Relaxed surfaces of NaYBaF6 (P3)

Miller indices refer to the conventional cell with roughly a = 6.3 Å, c = 3.8 Å. A slab's termination, or an adsorbate's site, needn't be the most stable one. Unless it was free, the lattice is the bulk crystal's, which may come from another functional.

A (10-11) slab (8 Ba, 48 F, 8 Na and 8 Y atoms), relaxed in r2SCAN with the first 26 atoms held:
72
Lattice="6.2814 0 0 0 13.2043 0 0 0 28.1302" pbc="T T F"
F 5.712 5.567 12.17
F 2.571 12.169 12.17
Ba 3.141 5.196 12.362
Ba 0 11.798 12.362
Y 3.141 1.177 12.918
Y 0 7.779 12.918
F 0.886 1.042 12.964
F 4.026 7.644 12.964
F 2.214 3.22 13.783
F 5.355 9.822 13.783
F 1.247 6.205 13.954
F 4.387 12.807 13.954
Na 0 4.167 14.065
Na 3.141 10.769 14.065
F 4.637 2.407 14.343
F 1.496 9.009 14.343
F 4.149 4.941 14.823
F 1.009 11.543 14.823
F 2.571 1.084 15.252
F 5.712 7.687 15.252
Ba 0 0.714 15.444
Ba 3.141 7.316 15.444
F 0.886 3.162 16.047
Y 3.141 3.297 16
F 4.026 9.764 16.047
Y 0 9.899 16
F 3.249 0.464 8.389
F 1.36 4.75 8.447
F 0.117 7.223 8.388
F 4.725 11.543 8.499
Na 5.704 0.286 8.556
F 5.613 2.374 9.036
Ba 3.066 2.937 9.121
Ba 6.234 9.598 9.163
F 2.471 10.057 9.326
F 4.319 5.097 9.829
F 0.884 12.144 9.766
Y 0.109 5.698 9.895
Y 3.108 12.123 9.927
F 2.209 1.132 10.806
F 5.339 7.729 10.779
F 1.25 4.008 10.956
F 4.447 10.567 10.998
F 4.666 0.223 11.101
Na 6.275 2.11 11.11
Na 3.143 8.683 11.053
F 1.55 6.928 11.185
F 0.968 9.427 11.727
F 4.122 2.786 11.752
F 5.338 11.958 16.699
Na 3.087 12.511 16.732
F 2.212 5.306 16.796
F 4.417 1.691 17.135
F 1.29 8.371 17.112
Na 0.002 6.415 17.242
F 4.646 4.489 17.369
F 1.452 11.071 17.372
F 4.177 7.107 17.869
F 1.226 0.462 18.003
F 2.55 3.138 18.337
F 5.571 9.918 18.308
Ba 6.236 2.997 18.739
Y 6.15 12.04 18.826
Y 3.119 5.435 18.908
Ba 2.975 9.457 18.901
F 3.898 12.029 18.916
Na 3.317 1.036 19.114
F 0.948 5.334 19.105
F 5.505 0.718 19.804
F 4.367 4.224 20.124
F 2.829 7.185 20.108
F 1.202 11.124 20.158

A (10-11) slab (4 Ba, 24 F, 4 Na and 4 Y atoms), relaxed in r2SCAN with the first 13 atoms held:
36
Lattice="6.2814 0 0 3.1407 6.6022 0 0 0 27.6499" pbc="T T F"
Ba 6.281 0.714 11.604
F 7.167 3.162 12.206
Y 3.141 3.297 12.16
F 8.496 5.34 13.026
F 4.387 1.722 13.196
Na 6.281 6.286 13.307
F 4.637 4.527 13.585
F 1.009 0.459 14.065
F 2.571 3.204 14.494
Ba 6.281 2.833 14.686
Y 3.141 5.417 15.242
F 7.167 5.282 15.289
F 5.355 0.858 16.108
F 3.517 2.345 7.601
F 5.82 5.572 8.326
Ba 3.36 4.866 8.409
F 0.905 0.778 9.016
Y 3.055 1.046 9.231
F 7.779 6.163 9.814
F 2.145 3.156 9.903
F 4.603 2.395 10.328
Na 6.359 4.175 10.35
F 4.142 4.906 10.835
F 2.613 0.968 11.387
F 4.551 3.958 16.102
F 1.525 0.021 16.72
Na 3.277 2.116 16.706
F 7.326 2.613 16.946
F 2.572 4.983 17.341
Ba 6.266 4.877 18.015
Y 6.381 0.986 18.304
F 4.798 2.652 18.437
F 4.599 0.065 19.099
Na 3.087 3.887 19.332
F 4.241 5.934 19.37
F 1.198 2.514 19.462

A (01-11) slab (4 Ba, 24 F, 4 Na and 4 Y atoms), relaxed in r2SCAN with the first 14 atoms held:
36
Lattice="6.2814 0 0 -3.1407 6.6022 0 0 0 27.8055" pbc="T T F"
F -0.886 6.376 11.972
Y 3.141 6.285 12.082
Na 0 4.167 12.202
Ba 3.141 2.208 12.553
F 0.57 1.896 12.831
F 2.132 4.597 13.196
F 4.785 0.573 13.74
F -1.247 3.333 14.065
F -2.214 6.362 14.3
F 2.255 1.894 15.055
Y 0 1.803 15.165
Na 0 6.286 15.284
Ba 3.141 4.328 15.636
F 0.57 4.016 15.913
F 1.912 5.068 7.88
F 3.977 2.229 8.254
F -0.87 4.258 8.878
Na -0.13 2.129 9.205
Y 3.244 4.115 9.194
Ba 0.111 6.566 9.253
F -2.533 6.368 9.674
F 2.003 2.427 9.984
F 1.678 5.052 10.692
F 4.989 1.167 10.925
F 4.112 4.232 11.273
F 5.257 0.122 16.266
F 4.776 2.703 16.952
F -1.341 5.559 17.016
F 0.95 1.743 17.214
Na 3.021 1.837 18.169
Y -0.039 4.06 18.197
F 2.194 4.058 18.159
F 0.579 6.226 18.782
Ba 3.144 6.513 18.849
F -1.622 4.599 19.545
F 0.099 2.397 19.59

A (11-21) slab (5 Ba, 30 F, 5 Na and 5 Y atoms), relaxed in r2SCAN with the first 13 atoms held:
45
Lattice="7.3111 0 0 -0.784 7.269 0 0 0 26.7146" pbc="T T F"
Y 2.201 5.165 11.541
F 0.754 3.245 11.598
Ba 3.968 1.705 12.711
F 5.68 3.718 12.967
F 1.377 1.222 13.15
F 0.447 5.306 13.181
Na 5.463 6.084 13.238
F 3.087 6.358 13.244
F 2.529 3.745 13.454
Y 0.287 3.033 13.947
F 6.151 1.113 14.004
Ba 1.27 6.842 15.116
F 3.765 1.586 15.373
F 2.865 7.233 7.501
Ba 0.618 6.2 7.909
F 0.611 3.744 8.292
F 5.358 5.584 8.291
F 4.562 2.06 8.737
Na 2.672 3.141 8.704
F 7.148 0.698 8.869
Y 4.215 7.227 9.239
F 2.688 5.334 9.307
Ba 5.967 3.725 10.074
F 0.299 5.839 10.538
F 3.127 0.208 10.693
F 3.329 3.383 10.866
Na 0.78 0.864 10.96
F 5.843 1.192 11.042
F 4.498 5.82 11.088
Na 3.687 3.945 15.322
F 5.918 3.245 15.606
F 0.717 1.689 15.759
F 1.148 4.282 15.761
F 6.102 6.473 16.058
F 3.562 6.082 16.151
Y 5.766 1.08 16.321
F 3.912 3.785 17.524
Na 2.089 2.073 17.771
F 1.116 6.64 17.831
Ba 6.626 4.541 17.867
F 4.314 0.607 17.975
F 6.782 1.974 18.002
Y 3.046 5.666 18.243
F 1.652 4.148 18.936
F 4.833 5.695 19.348

A (20-21) slab (5 Ba, 30 F, 5 Na and 5 Y atoms), relaxed in r2SCAN with the first 13 atoms held:
45
Lattice="6.2814 0 0 3.1407 9.2508 0 0 0 26.232" pbc="T T F"
Ba 6.281 3.151 11.135
F 1.009 0.705 11.341
F 4.637 7.406 11.732
F 4.387 4.633 12.3
F 2.571 6.463 13.03
Y 3.141 8.798 12.998
F 5.355 1.762 13.134
Na 3.141 2.748 13.084
F 7.167 8.686 13.087
Ba 6.281 6.177 13.335
F 7.29 3.731 13.54
F 1.496 1.182 13.932
F 4.387 7.659 14.5
F 4.38 2.021 7.432
F 2.147 4.906 8.712
Ba 9.001 9.236 8.702
F 1.199 2.08 8.771
Y 3.149 2.973 8.846
F 6.693 8.323 8.768
Na 6.122 6.235 8.928
F 3.942 6.996 9.125
F 4.677 4.475 9.51
F 4.276 1.591 10.16
Y 3.11 5.886 10.843
F 2.561 3.542 10.936
F 7.147 5.689 10.896
Na 6.229 8.917 10.941
F 8.51 8.034 10.955
F 5.721 0.225 15.208
Y 6.241 2.524 15.205
F 5.296 4.758 15.192
F 3.967 2.472 15.316
Na 3.104 5.706 15.289
Ba 6.283 9.205 15.652
F 7.37 6.744 15.787
F 1.456 4.117 16.082
F 1.258 1.45 16.753
Y 6.117 5.499 17.189
F 5.618 3.291 17.328
F 3.924 5.374 17.432
Na 3.156 8.914 17.408
F 5.339 7.565 17.465
F 4.325 0.745 17.793
Ba 3.04 3.058 17.885
F 7.43 4.974 18.751
